Relaxed structures: Fm-3m Rh(100) on Fm-3m LiCl(100)

9 cells of Rh(100) on 5 of LiCl(100), with [01-1] along [01-3]; the film is strained by −0.2% and −0.2% in the plane and +0.2% along its normal. The learned potential PET-MAD placed the film on the substrate, for up to three pairs of terminations. DFT then relaxed up to 6 Å on each side of the interface, with the rest of the substrate held and the rest of the film rigid, and the same atoms of each slab alone.

The interface (Cl40Li40Rh63), relaxed in r2SCAN+rVV10:
143
Lattice="3.5939 7.1879 0 -7.1879 3.5939 0 0 0 44.8" pbc="T T F"
Cl -3.591 3.591 6.615
Cl 0.003 3.591 6.615
Cl -3.591 7.185 6.615
Cl 0.003 7.185 6.615
Cl -3.591 10.779 6.615
Li -1.794 1.8 6.792
Li -5.388 5.394 6.792
Li -1.794 5.394 6.792
Li 1.8 5.394 6.792
Li -1.794 8.988 6.792
Cl -1.797 1.794 9.222
Li -7.179 3.6 9.156
Li -3.585 3.6 9.156
Li 0.009 3.6 9.156
Cl -5.391 5.388 9.222
Cl -1.797 5.388 9.222
Cl 1.797 5.388 9.222
Li -3.585 7.194 9.156
Li 0.009 7.194 9.156
Cl -1.797 8.982 9.222
Cl 0 0 11.741
Li -1.797 1.797 11.741
Cl -3.594 3.594 11.741
Cl 0 3.594 11.741
Li -5.391 5.391 11.741
Li -1.797 5.391 11.741
Li 1.797 5.391 11.741
Cl -3.594 7.188 11.741
Cl 0 7.188 11.741
Li -1.797 8.985 11.741
Li 0 0 14.282
Cl -1.797 1.797 14.282
Li -3.594 3.594 14.282
Li 0 3.594 14.282
Cl -5.391 5.391 14.282
Cl -1.797 5.391 14.282
Cl 1.797 5.391 14.282
Li -3.594 7.188 14.282
Li 0 7.188 14.282
Cl -1.797 8.985 14.282
Cl 0 0 16.823
Li -1.797 1.797 16.823
Cl -3.594 3.594 16.823
Cl 0 3.594 16.823
Li -5.391 5.391 16.823
Li -1.797 5.391 16.823
Li 1.797 5.391 16.823
Cl -3.594 7.188 16.823
Cl 0 7.188 16.823
Li -1.797 8.985 16.823
Li 0 0 19.365
Cl -1.797 1.797 19.365
Li -3.594 3.594 19.365
Li 0 3.594 19.365
Cl -5.391 5.391 19.365
Cl -1.797 5.391 19.365
Cl 1.797 5.391 19.365
Li -3.594 7.188 19.365
Li 0 7.188 19.365
Cl -1.797 8.985 19.365
Li -1.779 1.802 21.886
Cl -7.169 3.595 21.899
Cl -3.593 3.595 21.91
Cl -0.02 3.593 21.898
Li -5.408 5.387 21.884
Li -1.801 5.41 21.885
Li 1.795 5.392 21.873
Cl -3.592 7.17 21.897
Cl 0 7.208 21.9
Li -1.792 8.969 21.884
Cl 1.796 5.389 24.287
Li -3.594 3.592 24.404
Cl -1.747 1.858 24.497
Li 0.072 3.586 24.484
Cl -5.436 5.332 24.49
Cl -1.857 5.443 24.493
Li -0.011 7.117 24.489
Li 3.526 7.199 24.482
Li -3.586 7.257 24.477
Cl -1.737 8.942 24.494
Rh -1.191 2.448 26.948
Rh -5.969 4.792 26.945
Rh -2.408 6.008 26.947
Rh -1.158 8.418 26.947
Rh -3.58 3.618 27.097
Rh 0.033 4.81 27.052
Rh -4.77 7.232 27.054
Rh 1.205 7.192 27.052
Rh -3.6 9.616 27.054
Rh -0.559 0.638 28.853
Rh -2.991 1.808 28.86
Rh -5.39 3.029 28.86
Rh 0.587 3.005 28.853
Rh -1.769 4.209 28.86
Rh -4.171 5.43 28.86
Rh 1.81 5.417 28.876
Rh -0.599 6.639 28.854
Rh -2.966 7.785 28.853
Rh -3.58 3.619 30.741
Rh -1.189 2.417 30.761
Rh -5.971 4.821 30.761
Rh 0.015 4.818 30.752
Rh -2.378 6.01 30.761
Rh -4.779 7.214 30.752
Rh 1.213 7.213 30.752
Rh -1.188 8.416 30.761
Rh -3.581 9.608 30.752
Rh -0.585 0.624 32.675
Rh -2.981 1.822 32.675
Rh -5.377 3.02 32.675
Rh 0.613 3.02 32.675
Rh -1.783 4.218 32.675
Rh -4.179 5.416 32.675
Rh 1.811 5.416 32.675
Rh -0.585 6.614 32.675
Rh -2.981 7.812 32.675
Rh -1.184 2.421 34.572
Rh -3.58 3.619 34.572
Rh -5.976 4.817 34.572
Rh 0.014 4.817 34.572
Rh -2.382 6.015 34.572
Rh -4.778 7.213 34.572
Rh 1.212 7.213 34.572
Rh -1.184 8.411 34.572
Rh -3.58 9.609 34.572
Rh -0.585 0.622 36.467
Rh -2.981 1.82 36.467
Rh -5.377 3.018 36.467
Rh 0.613 3.018 36.467
Rh -1.783 4.216 36.467
Rh -4.179 5.414 36.467
Rh 1.811 5.414 36.467
Rh -0.585 6.612 36.467
Rh -2.981 7.81 36.467
Rh -1.182 2.419 38.279
Rh -3.578 3.617 38.279
Rh -5.974 4.814 38.279
Rh 0.016 4.814 38.279
Rh -2.38 6.013 38.279
Rh -4.776 7.21 38.279
Rh 1.214 7.21 38.279
Rh -1.182 8.409 38.279
Rh -3.578 9.606 38.279

The strained slab of Fm-3m Rh(100) alone (Rh63), relaxed in r2SCAN+rVV10:
63
Lattice="3.5939 7.1879 0 -7.1879 3.5939 0 0 0 25.6" pbc="T T F"
Rh -1.179 2.428 7.143
Rh -3.575 3.626 7.143
Rh -5.971 4.824 7.143
Rh 0.019 4.824 7.143
Rh -2.377 6.022 7.143
Rh -4.773 7.22 7.143
Rh 1.217 7.22 7.143
Rh -1.179 8.418 7.143
Rh -3.575 9.616 7.143
Rh -0.58 0.631 8.982
Rh -2.976 1.829 8.982
Rh -5.372 3.027 8.982
Rh 0.618 3.027 8.982
Rh -1.778 4.225 8.982
Rh -4.174 5.423 8.982
Rh 1.816 5.423 8.983
Rh -0.58 6.621 8.982
Rh -2.976 7.819 8.982
Rh -1.179 2.428 10.881
Rh -3.575 3.626 10.881
Rh -5.971 4.824 10.881
Rh 0.019 4.824 10.881
Rh -2.377 6.022 10.881
Rh -4.773 7.22 10.881
Rh 1.217 7.22 10.881
Rh -1.179 8.418 10.881
Rh -3.575 9.616 10.881
Rh -0.58 0.631 12.8
Rh -2.976 1.829 12.8
Rh -5.372 3.027 12.8
Rh 0.618 3.027 12.8
Rh -1.778 4.225 12.8
Rh -4.174 5.423 12.8
Rh 1.816 5.423 12.8
Rh -0.58 6.621 12.8
Rh -2.976 7.819 12.8
Rh -1.18 2.428 14.696
Rh -3.576 3.626 14.696
Rh -5.971 4.824 14.696
Rh 0.019 4.824 14.696
Rh -2.378 6.022 14.696
Rh -4.773 7.22 14.696
Rh 1.216 7.22 14.696
Rh -1.18 8.418 14.696
Rh -3.576 9.616 14.696
Rh -0.581 0.629 16.592
Rh -2.977 1.827 16.592
Rh -5.373 3.025 16.592
Rh 0.617 3.025 16.592
Rh -1.779 4.223 16.592
Rh -4.175 5.421 16.592
Rh 1.815 5.421 16.592
Rh -0.581 6.619 16.592
Rh -2.977 7.817 16.592
Rh -1.177 2.425 18.404
Rh -3.573 3.623 18.404
Rh -5.969 4.821 18.404
Rh 0.021 4.821 18.404
Rh -2.375 6.019 18.404
Rh -4.771 7.217 18.404
Rh 1.219 7.217 18.404
Rh -1.177 8.415 18.404
Rh -3.573 9.613 18.404
